Relaxed structures: amorphous SiO2/HfO2 with an oxide layer of 75% Ga and 25% Lu

Each slab has the added oxide between SiO2 below and HfO2 above. Learned potentials melted, quenched and relaxed it. DFT then relaxed only its middle, for up to 12 steps.

A slab (Ga6Hf24Lu2O108Si24), relaxed in r2SCAN:
164
Lattice="10.5 0 0 0 10.5 0 0 0 29" pbc="T T F"
O 0.076 7.246 5.251
O 2.615 6.814 5.427
O 3.907 4.44 5.832
O 7.717 6.801 5.78
O 5.443 2.107 5.918
O 1.752 9.341 5.893
O 6.523 4.466 5.969
Si 1.427 7.761 6.003
O 3.986 0.092 6.077
O 5.176 6.732 6.069
Si 9.23 7.217 6.18
Si 3.738 6.014 6.26
O 6.92 10.473 6.263
Si 5.208 3.607 6.395
O 9.103 8.836 6.366
Si 6.545 5.991 6.536
Si 5.449 0.635 6.597
Si 2.524 10.424 6.825
Si 8.323 10.082 7.034
O 1.488 1.186 7.051
O 9.348 0.839 7.236
O 9.539 5.99 7.224
O 10.342 3.313 7.265
O 1.266 7.563 7.619
Si 0.108 1.765 7.745
O 3.376 6.123 7.845
O 5.057 3.62 8.011
Si 10.142 4.735 8.045
O 5.37 0.556 8.216
O 6.45 5.825 8.187
O 2.964 9.984 8.343
O 7.96 9.428 8.46
Si 2.001 6.512 8.616
O 1.083 5.178 8.655
Si 5.653 4.68 9.074
Si 4.172 0.146 9.222
O 0.193 1.73 9.331
O 9.602 4.156 9.528
O 3.437 1.53 9.72
O 4.61 5.48 10.029
Si 8.279 9.524 10.016
O 6.418 3.699 10.126
O 2.46 6.973 10.101
Si 0.051 3.039 10.305
O 9.39 8.301 10.341
O 4.646 9.776 10.454
O 8.526 0.477 10.637
O 1.613 3.386 10.641
Si 2.876 2.378 10.965
Si 3.675 6.347 11.003
O 7.195 8.743 11.011
O 4.09 3.361 11.415
Si 8.374 7.642 11.441
Si 5.698 3.083 11.464
O 9.864 2.48 11.643
O 7.699 6.227 11.556
O 4.715 7.343 11.79
Si 9.137 1.093 12.049
O 5.984 1.628 12.021
Ga 5.175 9.166 12.044
O 2.488 1.461 12.234
O 3.016 5.732 12.392
O 10.138 10.349 12.512
O 6.28 3.97 12.729
O 9.372 7.748 12.877
O 0.061 5.329 12.999
Ga 6.603 5.719 12.954
O 8.252 1.429 13.31
O 6.461 9.205 13.321
O 3.725 8.967 13.507
Si 9.985 9.23 13.642
Ga 1.753 5.113 13.677
Ga 3.849 7.081 13.699
Ga 2.972 2.116 13.837
Si 9.544 6.227 13.825
Hf 6.518 2.2 14.066
O 8.024 5.848 14.174
O 5.461 6.394 14.234
O 0.903 8.857 14.3
O 4.614 2.18 14.459
O 1.972 3.526 14.569
O 8.765 9.473 14.642
Si 7.13 9.582 14.71
Ga 2.551 9.73 14.68
O 2.405 6.497 14.778
O 2.106 0.936 15.07
O 10.117 6.63 15.239
O 6.693 0.512 15.328
O 6.914 3.623 15.474
O 6.681 8.597 15.941
Lu 6.846 6.49 15.986
Hf 1.103 7.472 16.195
O 2.868 8.795 16.303
Hf 1.314 2.408 16.385
O 10.322 3.642 16.556
O 10.411 8.861 16.822
O 5.454 5.436 17.222
Hf 6.185 3.576 17.269
O 5.45 1.788 17.5
Lu 6.408 10.296 17.456
O 0.578 0.961 17.673
O 0.833 6.159 17.733
O 8.312 6.211 17.678
O 8.277 0.886 17.888
Si 3.472 8.864 17.88
O 2.281 2.85 18.026
Hf 9.701 4.741 18.064
O 4.408 7.579 18.138
O 4.336 10.182 18.19
Hf 9.676 9.9 18.257
O 7.822 3.656 18.4
O 7.746 8.933 18.539
O 2.095 8.653 18.72
O 4.865 3.738 19.108
Hf 4.696 5.84 19.116
Hf 4.583 1.757 19.347
Hf 1.137 1.892 19.419
O 10.092 3.236 19.413
Hf 8.302 2.031 19.503
Hf 1.137 7.124 19.537
Hf 8.211 7.257 19.46
O 10 8.402 19.592
O 6.419 1.061 19.919
O 9.857 5.902 19.914
O 2.819 5.966 19.944
O 6.474 6.177 19.947
O 9.91 0.713 19.977
O 2.84 0.981 20.019
O 1.15 1.998 21.633
O 4.641 1.998 21.632
O 8.147 1.993 21.63
O 1.153 7.245 21.613
O 4.636 7.246 21.615
O 8.147 7.239 21.611
O 1.148 4.716 21.825
O 4.648 4.716 21.826
O 8.148 4.711 21.816
O 1.151 9.97 21.815
O 4.647 9.97 21.815
O 8.148 9.966 21.809
Hf 2.898 0.589 22.113
Hf 6.399 0.583 22.108
Hf 9.9 0.583 22.108
Hf 2.898 5.833 22.104
Hf 6.399 5.827 22.099
Hf 9.898 5.827 22.099
Hf 1.148 3.246 23.22
Hf 4.648 3.247 23.219
Hf 8.148 3.244 23.216
Hf 1.15 8.493 23.2
Hf 4.646 8.495 23.201
Hf 8.149 8.492 23.195
O 6.398 1.948 23.585
O 9.898 1.946 23.588
O 2.897 1.951 23.595
O 2.898 4.395 23.638
O 6.401 4.393 23.638
O 9.895 4.391 23.637
O 2.897 7.2 23.579
O 6.396 7.199 23.566
O 9.899 7.196 23.567
O 2.898 9.643 23.632
O 6.4 9.639 23.627
O 9.897 9.636 23.625

A slab (Ga6Hf24Lu2O108Si24), relaxed in r2SCAN:
164
Lattice="10.5 0 0 0 10.5 0 0 0 29" pbc="T T F"
O 3.533 9.895 5.305
O 1.272 0.677 5.394
O 3.287 2.171 5.361
O 9.991 2.781 5.748
O 3.229 7.18 5.655
Si 2.821 0.724 5.908
O 2.45 4.68 5.872
O 5.011 3.895 6.049
O 9.232 0.253 6.097
Si 0.002 1.269 6.155
O 7.404 2.807 6.205
Si 3.462 3.5 6.268
Si 3.416 8.642 6.336
Si 2.376 6.126 6.566
Si 8.826 3.444 6.676
O 0.836 6.633 6.728
O 8.62 5.064 6.775
Si 6.089 3.212 7.052
O 1.993 8.897 7.132
O 7.237 9.408 7.223
O 4.726 8.61 7.269
Si 8.752 9.887 7.397
O 3.221 0.674 7.515
O 6.768 6.92 7.469
O 9.786 8.64 7.569
O 0.48 1.343 7.715
Si 0.744 7.982 7.658
O 5.498 1.942 7.875
O 3.233 3.182 7.867
Si 7.53 5.58 7.891
Si 6.188 8.374 7.887
O 6.457 4.384 8.104
O 3.021 6.167 8.081
O 9.069 2.975 8.218
Si 3.953 1.817 8.416
O 8.807 0.345 8.716
Si 9.789 1.639 8.775
O 1.103 7.579 9.194
O 8.14 5.892 9.358
Si 2.507 6.813 9.483
O 6.074 8.57 9.477
O 3.908 1.476 9.974
O 3.582 7.832 10.09
O 10.353 1.771 10.264
O 2.231 5.638 10.533
Si 5.001 8.325 10.689
O 8.623 8.686 10.974
Lu 7.754 6.81 11.132
Ga 1.214 1.766 11.342
Si 3.94 0.703 11.414
O 4.7 9.78 11.385
O 5.743 7.249 11.607
O 2.076 3.272 11.67
O 2.387 0.518 11.853
Si 1.895 4.838 11.851
O 0.368 5.179 12.344
Si 8.541 9.532 12.3
O 7.781 0.454 12.409
O 4.763 1.677 12.443
O 9.691 2.814 12.784
O 8.359 5.247 12.985
O 2.897 5.297 13.054
O 9.96 9.7 13.089
Si 9.75 4.385 13.166
O 7.717 8.431 13.305
Ga 8.36 1.765 13.476
O 6.891 3.016 13.615
Si 5.392 2.299 13.774
O 4.608 3.649 14.233
Ga 7.093 4.854 14.296
Si 3.219 4.463 14.393
O 6.314 6.568 14.576
Ga 10.099 8.807 14.616
O 1.996 3.433 14.727
Si 6.947 8.096 14.651
O 10.016 4.3 14.82
O 5.551 1.197 14.927
O 10.442 7.088 14.854
O 5.594 8.868 15.123
O 8.708 1.364 15.26
O 3.374 5.456 15.625
Si 0.715 3.607 15.665
O 0.22 10.06 15.743
O 8.027 8.438 15.871
O 7.437 4.734 16.045
Lu 4.579 7.035 16.006
Hf 4.57 10.437 16.103
Si 9.922 0.865 16.171
O 3.105 1.22 16.172
O 0.452 2.171 16.427
O 3.329 8.745 16.379
Ga 10.456 6.365 16.452
O 0.917 4.746 16.852
O 6.225 6.933 17.631
O 9.252 0.485 17.669
O 8.985 6.583 17.74
O 0.956 7.276 17.75
O 6.551 10.358 17.725
O 6.232 3.179 17.908
Hf 7.493 4.963 17.921
Hf 7.555 8.487 17.876
Hf 2.522 1.531 18.02
O 3.531 6.672 18.032
O 8.825 3.369 18.058
O 3.268 3.483 18.059
O 1.358 10.335 18.092
O 3.955 10.456 18.105
Hf 2.414 8.624 18.215
Hf 7.56 1.69 18.309
Ga 2.424 5.128 18.265
O 0.849 1.925 19.313
Hf 4.857 3.372 19.447
O 0.911 5.147 19.408
Hf 10.255 6.949 19.449
O 8.9 8.739 19.441
Hf 10.362 10.457 19.438
Hf 10.154 3.516 19.544
O 6.109 5.116 19.504
Hf 4.997 6.8 19.478
O 6.231 8.529 19.575
Hf 5.223 10.298 19.592
O 6.198 1.561 19.794
O 3.627 1.651 19.902
O 0.883 8.631 19.862
O 3.668 8.605 19.89
O 8.852 1.577 19.963
O 3.634 5.122 19.985
O 8.879 5.221 19.964
O 4.751 3.395 21.578
O 10.003 3.389 21.595
O 4.752 6.896 21.575
O 10.003 6.891 21.595
O 4.75 10.397 21.578
O 10.001 10.388 21.592
O 2.225 3.395 21.776
O 7.477 3.397 21.783
O 2.222 6.894 21.772
O 7.479 6.899 21.784
O 2.223 10.392 21.773
O 7.475 10.401 21.785
Hf 3.342 1.644 22.059
Hf 8.593 1.647 22.079
Hf 3.341 5.146 22.059
Hf 8.594 5.147 22.079
Hf 3.341 8.644 22.057
Hf 8.593 8.65 22.078
Hf 0.762 3.391 23.174
Hf 6.003 3.398 23.166
Hf 0.761 6.892 23.174
Hf 6.003 6.899 23.163
Hf 0.761 10.39 23.172
Hf 6.002 10.399 23.167
O 9.97 1.641 23.548
O 4.712 1.651 23.535
O 4.71 5.152 23.533
O 4.71 8.649 23.531
O 1.912 1.641 23.591
O 7.153 1.651 23.601
O 1.909 5.146 23.591
O 7.15 5.149 23.596
O 9.966 5.14 23.552
O 1.91 8.639 23.591
O 9.966 8.648 23.551
O 7.15 8.65 23.597

A slab (Ga6Hf24Lu2O108Si24), relaxed in r2SCAN:
164
Lattice="10.5 0 0 0 10.5 0 0 0 28" pbc="T T F"
O 6.418 1.572 5.128
O 4.098 6.416 5.129
O 6.151 4.342 5.154
O 1.29 6.825 5.173
O 8.534 3.008 5.301
O 9.166 7.465 5.273
O 7.341 9.453 5.435
O 0.769 2.7 5.7
Si 6.956 3.012 5.697
O 6.619 6.899 5.705
O 4.811 10.078 5.693
O 10.021 4.987 5.763
Si 5.498 5.743 5.761
Si 6.309 0.128 5.887
Si 10.364 6.546 5.903
Si 2.75 7.057 5.868
Si 7.791 7.989 5.988
Si 9.867 3.431 6.108
O 2.774 8.665 6.099
O 2.642 0.963 6.158
Si 3.431 10.082 6.522
Si 2.055 2.389 6.656
O 3.116 3.634 6.676
O 6.863 2.955 7.33
O 5.06 5.32 7.268
O 2.64 6.227 7.262
O 6.517 0.387 7.472
O 10.346 6.828 7.514
Si 3.524 4.917 7.621
O 8.091 8.083 7.595
O 9.66 3.035 7.683
O 3.594 10.123 8.128
O 1.585 2.335 8.214
Si 6.589 1.735 8.358
Si 9.029 7.041 8.434
O 8.13 5.674 8.608
O 5.074 2.14 8.869
Si 0.131 2.562 8.89
O 3.527 4.395 9.139
O 10.078 1.2 9.583
O 7.56 1.82 9.63
O 6.127 4.359 9.594
Si 4.792 3.517 9.694
O 6.31 7.025 9.736
Si 7.08 5.594 9.839
Si 3.546 9.983 9.765
O 9.339 7.555 9.891
O 0.281 3.757 10.006
O 4.702 8.972 10.292
O 2.131 9.4 10.334
Si 8.676 0.856 10.374
O 8.063 9.887 10.486
O 3.699 0.814 10.661
Si 5.406 7.664 10.89
O 4.496 3.215 11.236
O 4.342 6.454 11.213
O 7.694 5.438 11.326
Si 0.601 4.51 11.373
Si 9.722 7.362 11.42
O 10.475 5.963 11.528
O 2.211 4.851 11.645
O 0.005 8.755 11.682
Si 1.592 9.009 11.813
Si 4.13 1.774 11.887
O 8.939 1.196 11.967
Si 3.062 6.201 12.118
O 2.206 7.546 12.192
O 6.254 7.901 12.27
Lu 7.952 9.625 12.534
O 5.444 1.221 12.646
O 0.314 3.641 12.712
O 8.714 7.539 12.69
O 2.886 2.132 12.857
Ga 7.296 6.304 12.877
O 1.686 9.966 13.097
O 3.342 5.693 13.636
Lu 9.651 2.008 13.767
Hf 2.259 3.781 13.773
O 7.617 2.489 14.107
Ga 5.996 1.587 14.335
O 9.421 10.3 14.264
O 7.235 5.443 14.454
O 4.207 8.247 14.458
O 6.693 9.944 14.47
Ga 0.705 9.51 14.617
O 1.021 2.626 14.947
O 4.558 0.381 15.005
Si 5.187 9.381 15.024
O 3.624 3.022 15.139
O 0.939 7.706 15.216
Ga 7.531 3.846 15.423
Hf 2.903 6.925 15.408
Ga 3.013 1.252 15.546
O 1.932 5.067 15.581
Ga 8.271 9.841 15.766
O 1.837 10.38 15.841
O 7.904 7.973 15.885
O 6.003 2.648 16.023
O 9.214 2.984 16.262
O 4.539 5.919 16.329
O 5.51 8.848 16.549
O 9.991 9.381 16.519
Hf 0.75 3.776 16.669
O 9.923 5.338 16.842
Hf 9.682 7.311 16.773
Hf 4.289 3.98 16.852
Hf 6.458 6.844 16.922
O 6.994 4.87 16.951
O 7.854 0.629 17.079
O 3.948 1.642 17.212
O 2.859 8.089 17.155
O 0.96 1.823 17.474
Hf 1.164 9.368 17.698
O 2.539 3.796 17.848
Hf 6.18 1.73 17.891
Hf 9.421 1.667 18.075
O 8.151 6.759 18.117
Hf 8.566 4.756 18.336
O 0.362 7.614 18.332
Hf 4.303 8.918 18.272
O 7.759 2.852 18.512
Hf 2.616 1.854 18.649
O 5.183 3.388 18.601
O 5.409 7.258 18.63
O 2.686 10.323 18.637
O 5.467 0.047 18.738
O 10.266 3.584 18.709
O 10.405 0.041 18.808
O 3.953 1.783 20.355
O 9.203 1.783 20.358
O 3.953 5.285 20.355
O 9.203 5.284 20.358
O 3.954 8.783 20.355
O 9.204 8.781 20.357
O 1.231 1.78 20.558
O 6.482 1.782 20.553
O 1.231 5.28 20.556
O 6.482 5.281 20.552
O 1.232 8.78 20.555
O 6.482 8.783 20.552
Hf 0.121 0.028 20.842
Hf 5.371 0.033 20.84
Hf 0.119 3.529 20.843
Hf 5.37 3.533 20.838
Hf 0.119 7.029 20.843
Hf 5.37 7.032 20.838
Hf 2.707 1.78 21.942
Hf 7.956 1.781 21.943
Hf 2.707 5.279 21.943
Hf 7.956 5.281 21.943
Hf 2.708 8.778 21.942
Hf 7.955 8.781 21.942
O 4.004 0.031 22.312
O 9.253 0.03 22.315
O 4.002 3.532 22.311
O 9.252 3.533 22.316
O 4.003 7.032 22.314
O 9.252 7.032 22.317
O 1.562 0.028 22.368
O 6.811 0.032 22.365
O 1.562 3.53 22.37
O 6.811 3.533 22.366
O 1.563 7.029 22.367
O 6.811 7.032 22.364

A slab (Ga6Hf24Lu2O108Si24), relaxed in r2SCAN:
164
Lattice="10.5 0 0 0 10.5 0 0 0 28" pbc="T T F"
O 2.559 4.74 5.005
O 4.433 6.752 5.018
O 5.259 4.156 5.074
O 10.474 4.151 5.341
Si 4.066 5.213 5.452
O 2.59 8.597 5.451
O 5.133 9.379 5.514
O 5.955 1.586 5.559
O 10.284 9.016 5.729
O 7.864 3.404 5.752
Si 6.244 3.152 5.939
Si 4.122 8.143 5.857
Si 1.242 4.993 5.956
O 0.971 6.608 5.987
O 7.634 10.082 6.015
Si 6.064 0.06 6.173
Si 1.165 8.214 6.159
Si 9.262 3.897 6.416
Si 8.955 9.348 6.655
O 3.843 5.244 7.051
O 9.126 5.378 7.058
O 8.441 7.936 7.229
O 5.896 3.523 7.484
O 1.379 4.453 7.508
O 4.256 7.725 7.456
O 9.848 2.943 7.631
O 5.434 0.229 7.672
O 1.408 8.662 7.692
O 6.817 6.023 7.832
Si 8.358 6.497 7.908
O 9.446 10.3 7.869
Si 3.867 6.323 8.245
Si 6.134 4.733 8.546
Si 0.545 3.571 8.605
O 2.612 6.733 9.132
Si 5.823 0.164 9.225
O 4.859 5.486 9.247
Si 1.639 8.035 9.159
Si 8.773 0.174 9.335
O 7.29 9.978 9.384
O 8.465 1.77 9.544
O 1.487 2.554 9.46
O 8.649 6.481 9.482
O 7.071 4.059 9.685
O 0.013 4.652 9.705
O 5.85 1.691 9.752
O 0.39 7.396 9.931
O 2.15 9.324 9.926
O 4.724 9.869 10.061
Si 7.167 2.519 10.164
Si 10.012 6.09 10.233
O 9.67 10.25 10.611
Si 3.309 9.93 10.829
Si 1.991 2.331 11.031
O 2.861 0.947 11.165
O 2.918 3.555 11.594
O 7.176 2.509 11.761
O 9.789 5.94 11.821
O 0.629 2.22 11.902
O 3.527 8.837 12.008
Si 9.638 9.712 12.159
O 8.271 8.952 12.434
O 0.534 8.948 12.499
O 2.515 6.432 12.862
Ga 2.893 4.566 13.066
Si 8.942 5.562 13.111
Si 3.57 7.657 13.079
O 8.846 3.86 13.156
Si 7.373 2.971 13.262
O 7.486 6.139 13.345
Ga 0.068 2.916 13.421
O 9.815 0.3 13.479
O 5.052 7.113 13.46
Lu 6.855 8.496 13.845
O 6.219 3.874 13.889
O 5.24 9.868 13.992
O 1.392 4.077 14.103
O 7.615 1.739 14.205
O 2.633 0.371 14.299
Hf 0.969 9.735 14.286
O 9.843 5.865 14.45
O 3.003 8.399 14.475
O 3.74 5.044 14.676
Hf 5.675 5.535 14.758
Si 3.873 9.938 14.771
Lu 1.617 6.301 15.091
O 10.296 2.393 15.16
O 0.448 8.062 15.296
Hf 8.825 0.786 15.41
O 7.017 7.039 15.612
O 7.772 9.553 15.616
Ga 8.599 6.049 15.783
Ga 1.121 3.317 16.005
O 0.062 10.376 16.047
O 4.028 9.967 16.368
O 1.29 4.963 16.732
O 5.713 5.002 16.754
O 8.523 4.598 16.885
O 8.27 1.85 17.067
O 2.309 2.352 17.07
O 9.082 7.144 17.195
O 2.047 7.324 17.155
O 5.437 2.452 17.338
Hf 7.303 8.475 17.339
Hf 0.181 8.583 17.259
Ga 7.034 3.546 17.431
O 5.319 7.731 17.455
Ga 3.831 3.315 17.65
Hf 3.504 8.68 17.832
O 9.088 9.527 18.136
O 1.613 9.713 18.094
O 6.699 10.135 18.29
O 3.613 4.906 18.468
Hf 1.698 5.87 18.693
Hf 5.42 6.054 18.654
Hf 8.734 0.869 18.765
Hf 1.987 1.013 18.757
Hf 5.403 0.973 18.807
Hf 8.901 5.729 18.816
O 7.049 4.712 18.969
O 3.803 10.238 19.044
O 0.105 1.652 19.117
O 0.084 4.756 19.066
O 0.224 7.346 19.145
O 7.228 7.273 19.131
O 7.13 2.022 19.341
O 3.634 2.227 19.258
O 3.619 7.253 19.303
O 1.892 0.889 20.891
O 5.39 0.889 20.89
O 8.893 0.889 20.891
O 1.89 6.14 20.889
O 5.391 6.14 20.889
O 8.893 6.14 20.888
O 1.891 3.414 21.083
O 5.391 3.415 21.085
O 8.889 3.415 21.082
O 1.89 8.666 21.081
O 5.391 8.666 21.084
O 8.891 8.666 21.082
Hf 0.14 2.3 21.372
Hf 3.641 2.3 21.373
Hf 7.14 2.3 21.374
Hf 0.14 7.55 21.371
Hf 3.64 7.551 21.371
Hf 7.14 7.551 21.372
Hf 1.891 4.886 22.472
Hf 5.391 4.887 22.472
Hf 8.891 4.887 22.472
Hf 1.891 10.136 22.473
Hf 5.392 10.136 22.474
Hf 8.892 10.136 22.474
O 0.142 0.931 22.848
O 3.641 0.93 22.849
O 7.141 0.929 22.848
O 0.14 6.181 22.846
O 3.64 6.18 22.846
O 7.143 6.18 22.845
O 0.14 3.739 22.895
O 3.641 3.739 22.898
O 7.14 3.738 22.901
O 0.141 8.988 22.897
O 3.64 8.988 22.897
O 7.141 8.988 22.899

A slab (Ga6Hf24Lu2O108Si24), relaxed in r2SCAN:
164
Lattice="10.5 0 0 0 10.5 0 0 0 29" pbc="T T F"
O 8.712 0.802 5.379
O 3.571 0.845 5.546
O 0.924 1.578 5.493
O 3.072 6.178 5.534
O 9.361 3.34 5.621
O 2.744 3.464 5.634
O 8.337 8.736 5.82
O 6.132 10.405 5.777
O 0.664 5.128 5.942
Si 9.87 1.815 5.958
O 8.807 6.131 6.03
O 4.128 8.732 6.004
Si 2.43 1.911 6.062
Si 7.721 10.218 6.122
Si 2.249 4.91 6.183
Si 4.583 10.281 6.303
Si 9.651 4.77 6.364
Si 3.612 7.319 6.591
Si 8.448 7.494 6.86
O 4.711 6.505 7.469
O 9.931 1.533 7.562
O 7.008 7.413 7.554
O 2.352 7.602 7.6
O 2.51 1.845 7.69
O 7.852 10.403 7.735
O 2.392 4.998 7.808
O 4.439 0.126 7.906
O 9.295 4.494 7.937
O 9.434 7.773 8.138
O 7.606 2.42 8.231
O 6.715 4.896 8.319
Si 6.062 6.389 8.329
Si 8.604 1.15 8.416
Si 2.115 6.365 8.639
Si 3.667 1.329 8.708
Si 7.96 3.932 8.689
O 4.771 2.489 9.084
O 0.623 6.291 9.184
Si 10.145 7.506 9.546
O 2.813 0.666 9.871
O 9.007 0.911 9.933
O 5.863 6.687 9.918
O 2.999 6.446 9.972
O 0.444 8.759 10.193
O 8.214 4.177 10.319
Si 5.096 2.74 10.721
O 9.213 6.745 10.708
O 4.994 4.351 10.936
O 6.516 2.171 11.091
O 0.041 4.274 11.074
Si 9.199 5.17 11.191
Si 5.444 5.879 11.273
Si 2.603 1.131 11.383
Lu 8.418 1.862 11.609
O 1.5 2.294 11.621
Si 2.774 6.411 11.582
O 4.007 1.92 11.717
Si 1.012 8.987 11.746
O 2.049 10.241 12.023
Si 1.185 3.799 12.11
O 2.318 4.928 12.075
O 4.27 6.652 12.09
O 1.769 7.559 12.084
O 6.611 5.905 12.376
O 10.261 9.084 12.695
O 8.932 5.248 12.781
O 8.239 0.534 13.114
Lu 9.181 7.534 13.483
O 0.62 3.63 13.601
O 6.013 3.314 13.886
Hf 7.13 4.904 13.968
O 7.461 8.672 14.234
Si 7.475 10.315 14.298
O 5.963 0.368 14.44
O 8.795 3.275 14.821
Si 10.449 3.461 15.041
O 8.135 6.334 15.038
Hf 5.151 2.026 15.078
O 0.041 7.373 15.159
O 2.777 6.163 15.272
O 5.736 5.678 15.421
O 8.292 0.089 15.723
O 3.462 0.892 15.743
O 0.672 2.245 15.841
O 4.886 8.565 15.765
Hf 6.489 7.553 15.939
O 3.721 3.364 15.996
O 0.056 4.713 16.026
Ga 1.704 7.34 16.014
Ga 4.01 5.218 16.13
O 6.498 2.151 16.511
Ga 8.105 3.081 16.517
Ga 3.843 9.774 16.524
Hf 9.528 6.325 16.587
O 2.143 8.968 16.755
Hf 2.289 2.096 16.924
O 8.451 8.182 16.881
O 8.025 4.88 17.139
Si 8.653 9.789 17.072
O 0.814 6.649 17.673
O 10.107 10.188 17.681
O 6.212 7.22 17.888
O 4.89 0.112 17.984
O 4.168 5.602 17.968
O 8.667 2.37 18.054
O 7.693 10.326 18.299
O 2.25 0.616 18.418
O 2.292 3.549 18.39
O 5.603 3.477 18.443
Hf 6.466 5.339 18.44
Ga 1.195 9.408 18.442
Hf 6.392 1.535 18.577
Ga 1.365 5.253 18.796
O 2.7 8.621 19.318
Hf 3.952 3.877 19.61
Hf 4.017 7.111 19.64
Hf 9.256 0.346 19.698
Hf 3.813 10.384 19.688
Hf 8.994 3.526 19.763
O 10.458 4.878 19.83
O 7.739 5.005 19.826
O 4.745 1.779 20.014
O 2.674 5.588 20.023
O 0.067 9.291 19.998
O 10.388 1.878 20.14
O 7.611 1.733 20.155
O 5.22 5.442 20.177
O 5.068 8.838 20.159
O 3.977 0.109 21.787
O 9.229 0.103 21.786
O 3.977 3.596 21.778
O 9.232 3.615 21.778
O 3.983 7.086 21.784
O 9.235 7.114 21.776
O 1.255 0.105 21.992
O 6.501 0.107 21.982
O 1.254 3.608 21.98
O 6.506 3.606 21.966
O 1.262 7.108 21.977
O 6.508 7.102 21.967
Hf 0.143 1.858 22.27
Hf 5.385 1.857 22.268
Hf 0.142 5.36 22.263
Hf 5.386 5.352 22.262
Hf 0.142 8.855 22.275
Hf 5.394 8.851 22.265
Hf 2.727 0.103 23.375
Hf 7.973 0.107 23.366
Hf 2.726 3.604 23.367
Hf 7.97 3.61 23.358
Hf 2.725 7.1 23.369
Hf 7.976 7.105 23.358
O 4.016 1.857 23.744
O 9.262 1.864 23.732
O 4.016 5.343 23.738
O 9.263 5.364 23.729
O 4.018 8.847 23.732
O 9.265 8.856 23.742
O 1.575 1.858 23.8
O 6.823 1.863 23.791
O 1.573 5.358 23.796
O 6.821 5.356 23.787
O 1.577 8.85 23.806
O 6.827 8.853 23.79

A slab (Ga6Hf24Lu2O108Si24), relaxed in r2SCAN:
164
Lattice="10.5 0 0 0 10.5 0 0 0 29" pbc="T T F"
O 4.519 5.859 5.344
O 4.384 8.617 5.446
O 6.736 7.377 5.483
O 4.951 3.143 5.678
O 8.844 5.83 5.821
O 5.227 0.574 5.88
Si 5.155 7.275 5.867
O 8.979 3.137 6.02
O 2.621 10.382 6.133
O 0.638 4.596 6.277
Si 4.517 4.554 6.335
Si 8.043 7.101 6.418
Si 4.161 9.939 6.352
O 8.569 0.456 6.526
Si 9.541 4.578 6.537
O 9.036 8.365 6.48
O 1.422 2.11 6.588
Si 5.426 1.963 6.696
Si 8.461 1.982 7.042
O 3.075 4.313 7.028
Si 1.624 3.633 7.142
Si 1.598 0.597 7.168
O 6.899 2.22 7.261
Si 9.264 9.726 7.316
O 5.689 4.797 7.442
O 0.322 10.137 7.361
O 5.017 7.252 7.493
O 7.51 6.721 7.915
O 4.508 1.939 8.049
O 4.37 9.854 7.992
O 9.303 4.631 8.17
Si 6.006 6.187 8.214
O 9.339 2.092 8.423
O 2.257 0.732 8.647
O 1.1 3.578 8.695
Si 3.866 0.668 8.833
O 8.564 9.489 8.784
Si 10.008 3.449 9.055
O 5.55 6.238 9.793
Si 9.309 8.965 10.108
O 0.399 9.287 10.169
O 4.467 0.518 10.333
O 8.999 7.407 10.489
O 9.76 3.718 10.578
O 4.673 8.496 11.041
Si 4.817 6.866 11.126
O 3.283 6.279 11.344
O 8.777 10.024 11.255
Ga 0.314 0.113 11.386
O 1.04 1.711 11.399
Si 4.844 10.011 11.562
O 0.506 6.414 11.887
Si 9.405 6.672 11.884
O 1.882 4.121 12.006
O 7.53 2.429 12.133
Ga 8.945 3.487 12.136
Si 1.994 5.72 12.187
O 6.288 10.225 12.337
O 8.531 5.362 12.401
O 5.811 6.601 12.388
Si 1.256 2.754 12.621
O 3.739 10.433 12.706
Ga 8.048 9.469 12.837
O 8.689 7.696 13.021
O 10.475 10.128 13.099
O 10.311 3.062 13.376
Ga 6.893 1.473 13.479
O 2.407 2.083 13.603
Si 3.66 1.089 13.823
O 2.237 5.989 13.751
Hf 7.091 6.2 13.838
O 5.069 1.926 13.939
O 1.775 8.534 14.248
O 7.839 0.047 14.351
Si 0.595 9.59 14.438
O 5.697 5.13 14.768
Si 2.044 7.065 14.932
O 7.393 2.688 14.954
O 7.184 7.757 15.133
O 3.597 0.384 15.307
O 8.602 5.477 15.295
O 9.851 9.004 15.316
O 1.031 0.333 15.399
Hf 5.612 3.364 15.469
Lu 9.303 3.412 15.836
O 0.68 6.723 15.769
O 3.387 7.08 15.768
O 0.872 3.425 15.965
O 3.558 3.65 15.962
Ga 8.721 10.388 16.002
Hf 9.306 7.136 16.127
Si 2.354 0.197 16.314
Si 2.208 3.191 16.715
Ga 6.447 8.384 16.672
O 8.963 1.422 16.907
Lu 4.128 5.655 17.007
O 8.276 8.943 17.191
O 2.295 9.409 17.243
O 2.346 1.574 17.261
O 5.866 4.051 17.305
O 5.84 6.853 17.457
O 5.584 9.555 17.689
O 9.28 3.734 18.058
O 9.351 6.834 18.141
O 2.346 3.836 18.22
O 5.659 1.684 18.441
O 2.523 6.7 18.419
O 10.345 0.005 18.742
Hf 9.216 1.686 18.992
Hf 2.445 8.649 19.057
Hf 9.198 8.963 19.139
Hf 5.877 3.537 19.216
Hf 5.768 0.039 19.333
O 4.537 5.247 19.328
Hf 9.195 5.217 19.332
O 7.845 0.075 19.412
Hf 2.43 1.725 19.412
Hf 5.904 6.807 19.447
O 3.428 0.002 19.451
O 7.175 5.239 19.586
Hf 2.388 5.251 19.721
O 0.566 2.334 19.882
O 4.244 8.038 19.919
O 7.462 8.035 19.912
O 0.616 8.273 19.878
O 7.645 2.737 19.952
O 3.957 2.841 20.001
O 0.513 5.124 20.051
O 2.319 6.61 21.527
O 5.812 6.605 21.531
O 9.311 6.606 21.528
O 2.323 1.354 21.552
O 5.815 1.351 21.553
O 9.31 1.351 21.554
O 2.319 3.88 21.737
O 5.815 3.878 21.747
O 9.315 3.877 21.742
O 2.321 9.137 21.725
O 5.824 9.135 21.728
O 9.319 9.135 21.726
Hf 0.568 2.765 22.034
Hf 4.066 2.762 22.039
Hf 7.564 2.764 22.04
Hf 0.57 8.02 22.005
Hf 4.071 8.018 22.007
Hf 7.57 8.017 22.009
Hf 2.322 0.096 23.129
Hf 5.822 0.096 23.132
Hf 9.32 0.096 23.131
Hf 2.318 5.358 23.116
Hf 5.815 5.358 23.123
Hf 9.316 5.358 23.118
O 0.569 1.391 23.504
O 4.069 1.39 23.513
O 7.564 1.392 23.515
O 0.566 6.65 23.477
O 4.064 6.65 23.484
O 7.564 6.65 23.486
O 0.571 9.448 23.543
O 4.073 9.446 23.543
O 7.574 9.447 23.548
O 0.569 4.21 23.552
O 4.063 4.208 23.559
O 7.567 4.21 23.558
